Relaxed structures from a DFT study of TiCl4 adsorbed on bare β-Ga2O3(010)

They can include metastable forms and reference structures, such as a clean host or a free molecule. Learned potentials proposed many of the starting structures, and made any amorphous part.

A slab (Cl4Ga48O72Ti), relaxed in r2SCAN+rVV10 with the first 40 atoms held:
125
Lattice="11.595 0 0 -2.9132 11.8541 0 0 0 29" pbc="T T F"
O 1.456 0.069 5.014
O 7.253 0.069 5.014
O 1.499 3.641 5.036
O 7.296 3.641 5.036
O 4.134 3.983 5
O 9.931 3.983 5
O -1.263 7.878 5.001
O 4.535 7.878 5.001
O 1.372 8.219 5.035
O 7.17 8.219 5.035
O 1.415 11.791 5.014
O 7.213 11.791 5.014
Ga 1.415 1.8 5.404
Ga 7.213 1.8 5.404
Ga -0.049 4.481 5.366
Ga 5.748 4.481 5.366
Ga 2.92 7.38 5.366
Ga 8.718 7.38 5.366
Ga 1.456 10.06 5.404
Ga 7.253 10.06 5.404
Ga 4.34 0.983 6.488
Ga 10.137 0.983 6.488
Ga 3.006 4.064 6.47
Ga 8.803 4.064 6.47
Ga -0.135 7.796 6.471
Ga 5.663 7.796 6.471
Ga -1.469 10.877 6.488
Ga 4.329 10.877 6.488
O 0.099 5.854 6.574
O 5.896 5.854 6.574
O 2.772 6.006 6.574
O 8.57 6.006 6.574
O 0.068 2.008 6.723
O 5.866 2.008 6.723
O 2.818 2.07 6.684
O 8.616 2.07 6.684
O 0.053 9.79 6.684
O 5.85 9.79 6.684
O 2.803 9.852 6.723
O 8.6 9.852 6.723
O 9.988 4.065 8.041
O -1.308 7.775 8.044
O 1.488 -0.001 8.092
O 4.28 0.043 8.124
O 7.285 0.004 8.086
O 10.091 0.019 8.121
O 1.584 3.873 8.132
O 7.356 3.869 8.137
O 4.201 4.067 8.068
O 4.495 7.779 8.064
O 1.327 7.99 8.105
O 7.121 7.976 8.135
Ga 1.336 1.901 8.18
Ga 0.015 4.898 8.175
Ga 5.819 4.932 8.204
Ga 2.87 6.941 8.191
Ga 8.67 6.927 8.2
Ga 1.541 9.981 8.245
Ga 7.112 1.904 8.264
Ga 7.337 9.965 8.255
Ga 8.826 3.987 9.543
Ga -0.103 7.829 9.514
O 0.074 1.926 9.631
Ga 3.041 4.045 9.566
Ga 5.692 7.847 9.551
O 0.109 9.806 9.63
O 5.905 9.805 9.645
Ga -1.44 10.816 9.601
Ga 4.367 10.854 9.6
Ga 4.328 1.004 9.689
Ga 10.077 0.987 9.682
O 8.56 2.047 9.666
O 2.755 2.066 9.691
O 0.094 5.911 9.671
O 2.871 5.941 9.714
O 5.838 5.923 9.734
O 8.618 5.887 9.694
O 8.531 9.998 9.74
O 2.721 10.058 9.746
O 5.943 1.848 9.776
Ga 1.264 1.891 11.041
O 10.103 3.925 11.045
O -1.383 7.873 10.983
O 1.394 8.005 11.031
O 4.242 3.933 11.127
O 4.46 7.99 11.082
O 7.228 7.998 11.141
O 1.555 -0.001 11.155
O 1.547 3.838 11.185
O 7.302 3.803 11.175
O 4.504 11.777 11.232
O 4.185 0.109 11.317
O 10.144 0.074 11.326
Ga 5.813 4.925 11.333
Ga 0.011 4.969 11.274
Ga 8.715 6.849 11.302
Ga 2.923 6.978 11.283
Ga 1.579 9.992 11.341
Ga 7.066 1.838 11.405
Ga 7.508 9.968 11.402
Ga -0.046 7.751 12.297
Ga 8.775 4.062 12.387
Ga 5.815 7.724 12.396
Ga 4.376 10.367 12.409
Ga 2.954 4.265 12.452
O 0.101 9.544 12.607
Ga -1.336 10.653 12.582
O 0.387 1.872 12.723
O 8.722 2.239 12.746
O -0.009 6.04 12.718
Ga 4.288 1.249 12.776
Ga 10.214 1.19 12.797
O 8.681 5.798 12.769
O 2.871 5.994 12.786
O 5.789 5.996 12.787
O 5.938 9.564 12.782
O 2.747 9.918 12.784
O 8.671 9.959 12.819
O 5.912 1.889 12.86
O 2.948 2.581 13.306
Cl -0.105 11.83 14.241
Ti 1.359 2.159 14.365
Cl 0.736 4.223 14.675
Cl 10.764 0.731 14.925
Cl 1.807 1.842 16.537

A slab (Cl4Ga48O72Ti), relaxed in r2SCAN+rVV10 with the first 40 atoms held:
125
Lattice="11.595 0 0 -2.9132 11.8541 0 0 0 29" pbc="T T F"
O 1.456 0.069 5.014
O 7.253 0.069 5.014
O 1.499 3.641 5.036
O 7.296 3.641 5.036
O 4.134 3.983 5
O 9.931 3.983 5
O -1.263 7.878 5.001
O 4.535 7.878 5.001
O 1.372 8.219 5.035
O 7.17 8.219 5.035
O 1.415 11.791 5.014
O 7.213 11.791 5.014
Ga 1.415 1.8 5.404
Ga 7.213 1.8 5.404
Ga -0.049 4.481 5.366
Ga 5.748 4.481 5.366
Ga 2.92 7.38 5.366
Ga 8.718 7.38 5.366
Ga 1.456 10.06 5.404
Ga 7.253 10.06 5.404
Ga 4.34 0.983 6.488
Ga 10.137 0.983 6.488
Ga 3.006 4.064 6.47
Ga 8.803 4.064 6.47
Ga -0.135 7.796 6.471
Ga 5.663 7.796 6.471
Ga -1.469 10.877 6.488
Ga 4.329 10.877 6.488
O 0.099 5.854 6.574
O 5.896 5.854 6.574
O 2.772 6.006 6.574
O 8.57 6.006 6.574
O 0.068 2.008 6.723
O 5.866 2.008 6.723
O 2.818 2.07 6.684
O 8.616 2.07 6.684
O 0.053 9.79 6.684
O 5.85 9.79 6.684
O 2.803 9.852 6.723
O 8.6 9.852 6.723
O 4.19 4.065 8.041
O 4.489 7.775 8.044
O 1.487 0.004 8.086
O 4.293 0.019 8.12
O 7.285 -0.001 8.092
O 10.077 0.043 8.124
O 1.557 3.869 8.137
O 7.381 3.873 8.131
O 9.998 4.067 8.068
O -1.303 7.779 8.064
O 1.323 7.976 8.135
O 7.124 7.99 8.105
Ga 7.133 1.901 8.18
Ga 0.021 4.932 8.204
Ga 5.812 4.898 8.175
Ga 2.873 6.927 8.2
Ga 8.667 6.941 8.191
Ga 7.338 9.981 8.245
Ga 1.314 1.904 8.265
Ga 1.538 9.965 8.255
Ga 3.028 3.987 9.543
Ga 5.694 7.829 9.514
O 5.87 1.926 9.63
Ga 8.838 4.045 9.566
Ga -0.106 7.847 9.551
O 0.107 9.805 9.645
O 5.906 9.806 9.63
Ga 4.357 10.815 9.601
Ga -1.431 10.854 9.601
Ga 4.279 0.987 9.681
Ga 10.125 1.004 9.69
O 2.762 2.047 9.665
O 8.552 2.066 9.691
O 0.04 5.923 9.734
O 2.82 5.886 9.693
O 5.891 5.911 9.671
O 8.667 5.941 9.714
O 2.733 9.998 9.739
O 8.517 10.059 9.747
O 0.145 1.847 9.776
Ga 7.059 1.891 11.041
O 4.304 3.925 11.045
O 4.414 7.873 10.982
O 7.19 8.005 11.031
O 10.038 3.933 11.127
O -1.339 7.99 11.082
O 1.429 7.997 11.141
O 7.351 0 11.155
O 1.503 3.803 11.174
O 7.343 3.837 11.185
O -1.295 11.777 11.233
O 4.345 0.073 11.324
O 9.98 0.11 11.318
Ga 0.014 4.925 11.333
Ga 5.807 4.969 11.275
Ga 2.916 6.849 11.301
Ga 8.719 6.979 11.283
Ga 7.375 9.993 11.342
Ga 1.265 1.838 11.407
Ga 1.708 9.967 11.4
Ga 5.75 7.752 12.296
Ga 2.975 4.062 12.387
Ga 0.016 7.724 12.396
Ga -1.423 10.367 12.41
Ga 8.751 4.266 12.451
O 5.896 9.545 12.607
Ga 4.458 10.654 12.582
O 6.181 1.871 12.721
O 2.921 2.238 12.745
O 5.788 6.04 12.718
Ga 4.413 1.188 12.795
Ga 10.081 1.25 12.778
O 2.881 5.798 12.768
O -0.012 5.996 12.787
O 8.665 5.994 12.786
O 0.139 9.564 12.782
O 8.543 9.917 12.784
O 2.872 9.958 12.817
O 0.11 1.891 12.86
O 8.74 2.584 13.309
Cl 5.688 11.831 14.241
Ti 7.148 2.161 14.365
Cl 6.499 4.216 14.678
Cl 4.964 0.723 14.921
Cl 7.599 1.845 16.537
